Relaxed structures: Cmcm ZrSi2(010) on Fm-3m HfB12(100)

2 cells of ZrSi2(010) on 1 of HfB12(100), with [10-1] along [011]; the film is strained by +0.5% and +0.0% in the plane and +0.0% along its normal. The learned potential PET-MAD placed the film on the substrate, for up to three pairs of terminations. DFT then relaxed up to 6 Å on each side of the interface, with the rest of the substrate held and the rest of the film rigid, and the same atoms of each slab alone.

The interface (36 B, 3 Hf, 16 Si and 8 Zr atoms), relaxed in r2SCAN+rVV10:
63
Lattice="5.2068 0 0 0 5.2068 0 0 0 38.4" pbc="T T F"
B 3.691 0.273 7.175
B 4.933 1.516 7.171
B 2.062 0.059 7.441
B 5.146 3.142 7.443
Hf 2.689 2.523 7.707
B 1.004 4.203 8.316
B 0.925 0.887 8.409
B 4.324 4.284 8.414
B 4.389 0.821 8.667
B 1.727 1.683 9.72
B 1.737 3.471 9.684
B 3.525 3.482 9.721
B 3.52 1.689 9.826
Hf 5.205 0.003 11.017
B 2.566 0.817 11.009
B 0.858 2.616 10.977
B 4.39 2.641 11.008
B 2.59 4.35 10.978
B 1.719 1.719 12.249
B 3.487 1.719 12.249
B 1.719 3.487 12.249
B 3.487 3.487 12.249
B 0.873 0.875 13.465
B 4.307 0.9 13.463
B 0.909 4.298 13.483
B 4.333 4.335 13.464
Hf 2.602 2.607 14.399
B 3.457 0.075 14.741
B 5.131 1.75 14.741
B 0.05 3.446 14.739
B 1.761 5.157 14.739
B 1.006 1.013 15.907
B 4.195 4.201 15.907
B 4.54 0.667 16.268
B 0.665 4.543 16.261
B 2.034 2.044 16.735
B 3.164 3.174 16.736
B 3.622 1.586 17.428
B 1.578 3.63 17.425
Zr 1.224 1.252 18.701
Zr 3.977 4.005 18.687
Si 3.831 1.395 19.494
Si 1.369 3.858 19.487
Si 2.599 0.02 20.964
Si 5.203 2.629 20.964
Zr 5.202 0.023 21.769
Zr 2.598 2.624 21.812
Si 1.297 1.326 23.936
Si 3.901 1.322 23.939
Si 1.297 3.926 23.939
Si 3.901 3.929 23.936
Zr 2.595 0.024 26.075
Zr 5.198 2.627 26.075
Si 5.199 0.024 26.872
Si 2.596 2.627 26.872
Si 1.295 1.323 28.425
Si 3.898 3.927 28.425
Zr 3.899 1.322 29.17
Zr 1.296 3.925 29.17
Si 2.605 0.014 31.34
Si 5.2 0.025 31.341
Si 0.001 2.617 31.34
Si 2.597 2.628 31.341

The strained slab of Cmcm ZrSi2(010) alone (16 Si and 8 Zr atoms), relaxed in r2SCAN+rVV10:
24
Lattice="5.2068 0 0 0 5.2068 0 0 0 25.6" pbc="T T F"
Si 1.302 3.925 5.858
Zr 1.302 1.321 6.487
Zr 3.905 3.925 6.487
Si 3.905 1.321 7.22
Si 0.108 2.731 8.517
Si 2.495 5.118 8.516
Zr 5.151 0.076 9.49
Zr 2.66 2.566 9.491
Si 1.302 1.323 11.62
Si 3.906 1.319 11.623
Si 1.302 3.922 11.623
Si 3.906 3.926 11.62
Zr 2.6 0.02 13.759
Zr 5.203 2.624 13.759
Si 5.204 0.02 14.557
Si 2.601 2.624 14.557
Si 1.3 1.32 16.11
Si 3.903 3.923 16.11
Zr 3.904 1.318 16.855
Zr 1.3 3.922 16.855
Si 2.61 0.011 19.024
Si 5.205 0.021 19.026
Si 0.006 2.614 19.024
Si 2.601 2.625 19.026

The interface (36 B, 3 Hf, 16 Si and 8 Zr atoms), relaxed in r2SCAN+rVV10:
63
Lattice="5.2068 0 0 0 5.2068 0 0 0 38.4" pbc="T T F"
B 0.997 0.992 7.021
B 4.22 4.213 7.018
B 4.622 0.585 7.115
B 0.588 4.624 7.102
B 1.96 1.957 7.857
B 3.253 3.252 7.857
B 3.636 1.574 8.078
B 1.576 3.632 8.068
B 2.561 0.844 9.268
B 0.848 2.566 9.268
B 4.365 2.642 9.268
B 2.637 4.362 9.267
Hf 0.002 5.203 9.522
B 1.711 1.711 10.535
B 3.48 1.729 10.533
B 1.731 3.478 10.538
B 3.499 3.498 10.532
B 0.884 0.884 11.736
B 4.323 0.884 11.736
B 0.884 4.323 11.736
B 4.323 4.323 11.736
B 5.201 1.766 13.001
B 5.203 3.447 13.007
B 1.766 5.201 13.001
B 3.447 5.203 13.007
Hf 2.606 2.607 13.121
B 0.89 0.891 14.258
B 4.312 0.9 14.271
B 0.9 4.312 14.271
B 4.321 4.322 14.282
B 1.728 1.729 15.469
B 3.488 1.729 15.493
B 1.728 3.489 15.493
B 3.505 3.505 15.529
Hf 0.009 0.01 16.38
B 2.53 0.867 16.755
B 0.866 2.53 16.755
B 4.397 2.605 16.754
B 2.606 4.398 16.754
Si 3.753 1.441 18.382
Si 1.441 3.754 18.381
Zr 1.245 1.245 19.232
Zr 3.961 3.961 19.225
Si 2.601 2.601 21.367
Si 5.204 2.6 21.368
Si 2.601 5.203 21.368
Si 5.202 5.202 21.393
Zr 3.902 1.298 23.532
Zr 1.298 3.902 23.532
Si 1.299 1.298 24.33
Si 3.903 3.902 24.33
Si 2.604 2.599 25.866
Si 0 5.202 25.866
Zr 0.001 2.6 26.667
Zr 2.604 5.203 26.667
Si 1.303 1.297 28.817
Si 3.906 1.3 28.813
Si 1.303 3.903 28.813
Si 3.906 3.901 28.817
Zr 2.6 2.597 30.929
Zr 5.204 5.201 30.929
Si 5.203 2.597 31.51
Si 2.599 5.2 31.51

The strained slab of Cmcm ZrSi2(010) alone (16 Si and 8 Zr atoms), relaxed in r2SCAN+rVV10:
24
Lattice="5.2068 0 0 0 5.2068 0 0 0 25.92" pbc="T T F"
Si 3.904 1.294 6.553
Si 1.3 3.897 6.553
Zr 1.3 1.293 7.117
Zr 3.904 3.897 7.117
Si 2.601 2.595 9.248
Si 5.205 2.595 9.246
Si 2.602 5.198 9.246
Si 5.205 5.199 9.248
Zr 3.903 1.294 11.394
Zr 1.3 3.897 11.394
Si 1.301 1.294 12.191
Si 3.904 3.897 12.191
Si 2.605 2.594 13.727
Si 0.002 5.198 13.727
Zr 0.002 2.595 14.528
Zr 2.606 5.199 14.528
Si 1.305 1.292 16.678
Si 3.908 1.295 16.674
Si 1.305 3.899 16.674
Si 3.908 3.896 16.678
Zr 2.602 2.593 18.79
Zr 5.205 5.196 18.79
Si 5.204 2.592 19.372
Si 2.601 5.196 19.372

The interface (36 B, 3 Hf, 16 Si and 8 Zr atoms), relaxed in r2SCAN+rVV10:
63
Lattice="5.2068 0 0 0 5.2068 0 0 0 38.4" pbc="T T F"
B 3.691 0.273 6.945
B 4.933 1.516 6.941
B 2.062 0.059 7.211
B 5.146 3.142 7.212
Hf 2.689 2.523 7.476
B 1.004 4.203 8.086
B 0.925 0.887 8.179
B 4.324 4.284 8.184
B 4.389 0.821 8.437
B 1.727 1.683 9.49
B 1.737 3.471 9.454
B 3.525 3.482 9.491
B 3.52 1.689 9.596
B 0.858 2.616 10.747
B 2.59 4.35 10.748
Hf 5.205 0.003 10.787
B 2.566 0.817 10.779
B 4.39 2.641 10.778
B 1.719 1.719 12.019
B 3.487 1.719 12.019
B 1.719 3.487 12.019
B 3.487 3.487 12.019
B 0.875 0.87 13.217
B 4.322 0.885 13.202
B 0.913 4.293 13.248
B 4.337 4.332 13.217
Hf 2.604 2.603 14.184
B 3.477 0.078 14.49
B 5.129 1.729 14.49
B 0.012 3.412 14.473
B 1.794 5.194 14.473
B 1.043 1.017 15.646
B 4.189 4.163 15.646
B 0.7 4.507 15.843
B 4.58 0.626 15.943
B 2.043 1.943 16.719
B 3.264 3.163 16.719
B 1.516 3.689 17.065
B 3.721 1.485 17.18
Si 2.293 0.317 18.196
Si 4.888 2.912 18.197
Zr 4.866 0.339 19.241
Zr 2.289 2.915 19.202
Si 3.58 1.624 21.341
Si 0.98 4.225 21.349
Si 0.983 1.596 21.363
Si 3.608 4.222 21.363
Zr 2.292 0.309 23.505
Zr 4.895 2.912 23.505
Si 4.896 0.309 24.303
Si 2.293 2.912 24.303
Si 0.994 1.609 25.839
Si 3.597 4.213 25.839
Zr 3.598 1.61 26.64
Zr 0.994 4.214 26.64
Si 2.297 0.31 28.786
Si 4.9 0.308 28.79
Si 2.296 2.911 28.79
Si 4.9 2.914 28.786
Zr 0.99 1.608 30.902
Zr 3.594 4.211 30.902
Si 3.593 1.607 31.483
Si 0.989 4.211 31.483
